Relaxed surfaces of Sc3C4 (P4/mcc)

Miller indices refer to the conventional cell with roughly a = 7.5 Å, c = 14.8 Å. A slab's termination, or an adsorbate's site, needn't be the most stable one. Unless it was free, the lattice is the bulk crystal's, which may come from another functional.

A (100) slab (80 C and 60 Sc atoms, net moment 1.1 μB), relaxed in r2SCAN with the first 62 atoms held:
140
Lattice="7.5695 0 0 0 14.6013 0 0 0 30.1345" pbc="T T F"
C 2.285 0 12.043
C 5.285 7.301 12.043
Sc 2.189 2.148 12.06
Sc 5.38 5.153 12.06
Sc 5.38 9.448 12.06
Sc 2.189 12.454 12.06
Sc 0 0 12.83
C 0 2.28 12.83
C 0 3.65 12.83
C 0 5.02 12.83
Sc 0 7.301 12.83
C 0 9.581 12.83
C 0 10.951 12.83
C 0 12.321 12.83
C 5.285 0 13.618
Sc 5.38 2.148 13.601
Sc 2.189 5.153 13.601
C 2.285 7.301 13.618
Sc 2.189 9.448 13.601
Sc 5.38 12.454 13.601
Sc 3.048 0 14.318
C 3.09 2.51 14.303
C 4.479 4.79 14.303
Sc 4.522 7.301 14.318
C 4.479 9.811 14.303
C 3.09 12.091 14.303
C 3.785 3.65 14.434
C 3.785 10.951 14.434
Sc 0.771 2.148 15.019
Sc 6.799 5.153 15.019
Sc 6.799 9.448 15.019
Sc 0.771 12.454 15.019
C 0.787 0 15.115
C 6.782 7.301 15.115
Sc 6.082 0 15.878
C 6.097 2.51 15.92
C 1.473 4.79 15.92
Sc 1.488 7.301 15.878
C 1.473 9.811 15.92
C 6.097 12.091 15.92
C 3.785 0 16.615
Sc 3.785 2.121 16.615
C 1.603 3.65 16.615
C 5.966 3.65 16.615
Sc 3.785 5.179 16.615
C 3.785 7.301 16.615
Sc 3.785 9.422 16.615
C 1.603 10.951 16.615
C 5.966 10.951 16.615
Sc 3.785 12.48 16.615
C 1.473 2.51 17.31
C 6.097 4.79 17.31
C 6.097 9.811 17.31
C 1.473 12.091 17.31
Sc 1.488 0 17.352
Sc 6.082 7.301 17.352
C 6.782 0 18.115
C 0.787 7.301 18.115
Sc 6.799 2.148 18.211
Sc 0.771 5.153 18.211
Sc 0.771 9.448 18.211
Sc 6.799 12.454 18.211
Sc 7.22 5.234 7.571
C 7.23 7.301 7.613
Sc 7.22 9.367 7.571
C 5.72 2.539 8.31
C 5.72 12.062 8.31
C 1.696 4.746 8.402
C 1.696 9.855 8.402
Sc 5.758 0 8.481
Sc 1.652 7.301 8.575
C 5.882 3.698 8.898
C 5.882 10.903 8.898
C 1.568 3.541 8.97
C 1.568 11.06 8.97
C 3.692 0 9.107
Sc 3.864 5.23 9.147
Sc 3.864 9.372 9.147
Sc 3.627 2.106 9.153
C 3.835 7.301 9.151
Sc 3.627 12.495 9.153
C 6.186 4.833 9.613
C 6.186 9.769 9.613
C 1.399 2.468 9.749
C 1.399 12.133 9.749
Sc 6.18 7.301 9.782
Sc 1.484 0 9.982
C 6.756 0 10.398
Sc 6.755 2.19 10.57
C 0.838 7.301 10.603
Sc 6.755 12.412 10.57
Sc 0.832 5.101 10.66
Sc 0.832 9.5 10.66
C 3.79 3.649 11.205
C 3.79 10.952 11.205
C 4.453 2.48 11.346
C 4.453 12.122 11.346
Sc 4.507 0 11.399
C 3.124 4.817 11.355
Sc 3.068 7.301 11.415
C 3.124 9.784 11.355
Sc 4.486 0 18.836
C 3.794 3.655 18.782
Sc 3.069 7.301 18.841
C 3.794 10.946 18.782
C 4.434 2.477 18.926
C 3.139 4.824 18.913
C 3.139 9.778 18.913
C 4.434 12.124 18.926
C 2.205 0 19.581
Sc 2.116 2.186 19.601
Sc 2.116 12.416 19.601
Sc 5.439 5.141 19.736
Sc 5.439 9.46 19.736
C 5.357 7.301 19.752
Sc 0.133 7.301 20.257
Sc 7.494 0 20.405
C 0.033 3.678 20.378
C 0.072 5.025 20.42
C 0.072 9.576 20.42
C 0.033 10.923 20.378
C 7.451 2.314 20.547
C 7.451 12.287 20.547
C 5.134 0 21.112
Sc 5.195 2.118 21.079
Sc 2.249 5.143 21.075
C 2.371 7.301 21.122
Sc 2.249 9.458 21.075
Sc 5.195 12.483 21.079
Sc 2.991 0 21.653
Sc 4.417 7.301 21.732
C 2.918 2.668 21.905
C 4.447 4.824 21.91
C 4.447 9.777 21.91
C 2.918 11.934 21.905
C 3.745 3.727 22.064
C 3.745 10.875 22.064
C 1.016 0 22.601
Sc 0.869 2.022 22.593
Sc 0.869 12.579 22.593

A (100) slab (80 C and 60 Sc atoms, net moment 4 μB), relaxed in r2SCAN with the first 56 atoms held:
140
Lattice="7.5695 0 0 0 14.6013 0 0 0 29.4533" pbc="T T F"
C 2.285 0 12.043
C 5.285 7.301 12.043
Sc 2.189 2.148 12.06
Sc 5.38 5.153 12.06
Sc 5.38 9.448 12.06
Sc 2.189 12.454 12.06
Sc 0 0 12.83
C 0 2.28 12.83
C 0 3.65 12.83
C 0 5.02 12.83
Sc 0 7.301 12.83
C 0 9.581 12.83
C 0 10.951 12.83
C 0 12.321 12.83
C 5.285 0 13.618
Sc 5.38 2.148 13.601
Sc 2.189 5.153 13.601
C 2.285 7.301 13.618
Sc 2.189 9.448 13.601
Sc 5.38 12.454 13.601
Sc 3.048 0 14.318
C 3.09 2.51 14.303
C 4.479 4.79 14.303
Sc 4.522 7.301 14.318
C 4.479 9.811 14.303
C 3.09 12.091 14.303
C 3.785 3.65 14.434
C 3.785 10.951 14.434
Sc 0.771 2.148 15.019
Sc 6.799 5.153 15.019
Sc 6.799 9.448 15.019
Sc 0.771 12.454 15.019
C 0.787 0 15.115
C 6.782 7.301 15.115
Sc 6.082 0 15.878
C 6.097 2.51 15.92
C 1.473 4.79 15.92
Sc 1.488 7.301 15.878
C 1.473 9.811 15.92
C 6.097 12.091 15.92
C 3.785 0 16.615
Sc 3.785 2.121 16.615
C 1.603 3.65 16.615
C 5.966 3.65 16.615
Sc 3.785 5.179 16.615
C 3.785 7.301 16.615
Sc 3.785 9.422 16.615
C 1.603 10.951 16.615
C 5.966 10.951 16.615
Sc 3.785 12.48 16.615
C 1.473 2.51 17.31
C 6.097 4.79 17.31
C 6.097 9.811 17.31
C 1.473 12.091 17.31
Sc 1.488 0 17.352
Sc 6.082 7.301 17.352
Sc 0.461 2.04 7.475
Sc 7.109 5.261 7.475
Sc 7.109 9.34 7.475
Sc 0.461 12.562 7.475
C 0.403 0 7.618
C 7.166 7.301 7.618
C 5.941 2.473 8.376
C 1.629 4.827 8.376
C 1.629 9.774 8.376
C 5.941 12.128 8.376
Sc 5.967 0 8.533
Sc 1.603 7.301 8.533
C 1.668 3.608 8.929
C 5.901 3.693 8.929
C 5.901 10.909 8.929
C 1.668 10.993 8.929
Sc 3.755 2.083 9.126
Sc 3.815 5.217 9.126
Sc 3.815 9.384 9.126
Sc 3.755 12.518 9.126
C 3.776 0 9.165
C 3.793 7.301 9.165
C 1.437 2.445 9.602
C 6.133 4.855 9.602
C 6.133 9.746 9.602
C 1.437 12.156 9.602
Sc 1.43 0 9.768
Sc 6.139 7.301 9.768
C 6.745 0 10.601
Sc 6.77 2.175 10.639
Sc 0.8 5.126 10.639
C 0.824 7.301 10.601
Sc 0.8 9.476 10.639
Sc 6.77 12.426 10.639
C 3.785 3.65 11.208
C 3.785 10.951 11.208
Sc 4.51 0 11.399
C 4.485 2.51 11.358
C 3.085 4.79 11.358
Sc 3.059 7.301 11.399
C 3.085 9.811 11.358
C 4.485 12.091 11.358
C 6.789 0 18.129
C 0.781 7.301 18.129
Sc 6.782 2.157 18.177
Sc 0.787 5.144 18.177
Sc 0.787 9.458 18.177
Sc 6.782 12.444 18.177
Sc 4.504 0 18.845
C 3.785 3.65 18.781
Sc 3.066 7.301 18.845
C 3.785 10.951 18.781
C 4.437 2.482 18.915
C 3.133 4.819 18.915
C 3.133 9.782 18.915
C 4.437 12.12 18.915
C 2.214 0 19.783
Sc 2.149 2.157 19.773
Sc 5.42 5.143 19.773
C 5.356 7.301 19.783
Sc 5.42 9.458 19.773
Sc 2.149 12.444 19.773
Sc 7.438 0 20.254
Sc 0.131 7.301 20.254
C 7.486 2.308 20.369
C 0 3.65 20.374
C 0.084 4.992 20.369
C 0.084 9.609 20.369
C 0 10.951 20.374
C 7.486 12.293 20.369
C 5.228 0 21.109
Sc 5.324 2.155 21.104
Sc 2.246 5.146 21.104
C 2.341 7.301 21.109
Sc 2.246 9.456 21.104
Sc 5.324 12.446 21.104
Sc 3.195 0 21.765
Sc 4.374 7.301 21.765
C 3.173 2.477 21.875
C 4.397 4.824 21.875
C 4.397 9.778 21.875
C 3.173 12.124 21.875
C 3.785 3.65 22.026
C 3.785 10.951 22.026

A (110) slab (80 C and 60 Sc atoms, net moment 7.1 μB), relaxed in r2SCAN:
140
Lattice="10.7049 0 0 0 14.6013 0 0 0 26.7716" pbc="T T F"
Sc 9.983 2.064 7.491
Sc 0.722 5.237 7.491
Sc 0.722 9.364 7.491
Sc 9.983 12.538 7.491
C 10.02 0 7.656
C 0.685 7.301 7.656
C 1.276 2.463 8.65
C 9.429 4.838 8.65
C 9.429 9.763 8.65
C 1.276 12.139 8.65
Sc 1.225 0 8.786
Sc 9.48 7.301 8.786
C 9.12 3.611 9.085
C 1.584 3.69 9.085
C 1.584 10.912 9.085
C 9.12 10.99 9.085
C 8.783 2.371 9.447
C 1.922 4.929 9.447
C 1.922 9.672 9.447
C 8.783 12.23 9.447
Sc 8.84 0 9.617
Sc 1.865 7.301 9.617
C 3.238 0 9.79
Sc 3.293 2.128 9.781
Sc 7.412 5.173 9.781
C 7.467 7.301 9.79
Sc 7.412 9.429 9.781
Sc 3.293 12.473 9.781
C 5.347 2.303 10.706
C 5.352 3.65 10.733
C 5.358 4.998 10.706
C 5.358 9.604 10.706
C 5.352 10.951 10.733
C 5.347 12.298 10.706
C 0.074 0 10.763
Sc 0.062 2.146 10.754
Sc 10.643 5.155 10.754
C 10.631 7.301 10.763
Sc 10.643 9.446 10.754
Sc 0.062 12.456 10.754
Sc 5.282 0 10.865
Sc 5.423 7.301 10.865
C 7.537 0 11.633
Sc 7.458 2.15 11.553
Sc 3.247 5.151 11.553
C 3.168 7.301 11.633
Sc 3.247 9.451 11.553
Sc 7.458 12.451 11.553
C 2.182 2.556 11.84
C 8.522 4.745 11.84
C 8.522 9.856 11.84
C 2.182 12.046 11.84
Sc 2.168 0 11.866
Sc 8.537 7.301 11.866
C 9.157 3.613 12.226
C 1.548 3.688 12.226
C 1.548 10.913 12.226
C 9.157 10.989 12.226
Sc 4.357 2.189 12.84
Sc 6.348 5.112 12.84
Sc 6.348 9.49 12.84
Sc 4.357 12.412 12.84
C 4.332 0 12.89
Sc 9.612 0 12.857
C 9.556 2.495 12.854
C 1.148 4.805 12.854
Sc 1.093 7.301 12.857
C 6.373 7.301 12.89
C 1.148 9.796 12.854
C 9.556 12.106 12.854
C 1.02 0 13.882
Sc 6.445 0 13.915
Sc 0.996 2.189 13.931
C 6.501 2.495 13.918
C 4.204 4.805 13.918
Sc 9.709 5.112 13.931
Sc 4.26 7.301 13.915
C 9.685 7.301 13.882
Sc 9.709 9.49 13.931
C 4.204 9.796 13.918
C 6.501 12.106 13.918
Sc 0.996 12.412 13.931
C 6.9 3.613 14.546
C 3.804 3.688 14.546
C 3.804 10.913 14.546
C 6.9 10.989 14.546
Sc 3.184 0 14.905
C 3.17 2.556 14.932
C 7.535 4.745 14.932
Sc 7.521 7.301 14.905
C 7.535 9.856 14.932
C 3.17 12.046 14.932
C 8.52 0 15.138
C 2.185 7.301 15.138
Sc 8.6 2.15 15.219
Sc 2.105 5.151 15.219
Sc 2.105 9.451 15.219
Sc 8.6 12.451 15.219
Sc 0.071 0 15.906
Sc 10.634 7.301 15.906
C 5.279 0 16.009
Sc 5.29 2.146 16.017
C 0 3.65 16.039
Sc 5.414 5.155 16.017
C 5.426 7.301 16.009
Sc 5.414 9.446 16.017
C 0 10.951 16.039
Sc 5.29 12.456 16.017
C 0.005 2.303 16.066
C 10.7 4.998 16.066
C 10.7 9.604 16.066
C 0.005 12.298 16.066
C 2.115 0 16.982
Sc 2.059 2.128 16.991
Sc 8.646 5.173 16.991
C 8.59 7.301 16.982
Sc 8.646 9.429 16.991
Sc 2.059 12.473 16.991
Sc 7.218 0 17.154
Sc 3.487 7.301 17.154
C 7.274 2.371 17.325
C 3.431 4.929 17.325
C 3.431 9.672 17.325
C 7.274 12.23 17.325
C 6.937 3.611 17.687
C 3.768 3.69 17.687
C 3.768 10.912 17.687
C 6.937 10.99 17.687
Sc 4.127 0 17.986
Sc 6.578 7.301 17.986
C 4.076 2.463 18.121
C 6.628 4.838 18.121
C 6.628 9.763 18.121
C 4.076 12.139 18.121
C 6.038 0 19.116
C 4.667 7.301 19.116
Sc 6.074 2.064 19.28
Sc 4.63 5.237 19.28
Sc 4.63 9.364 19.28
Sc 6.074 12.538 19.28
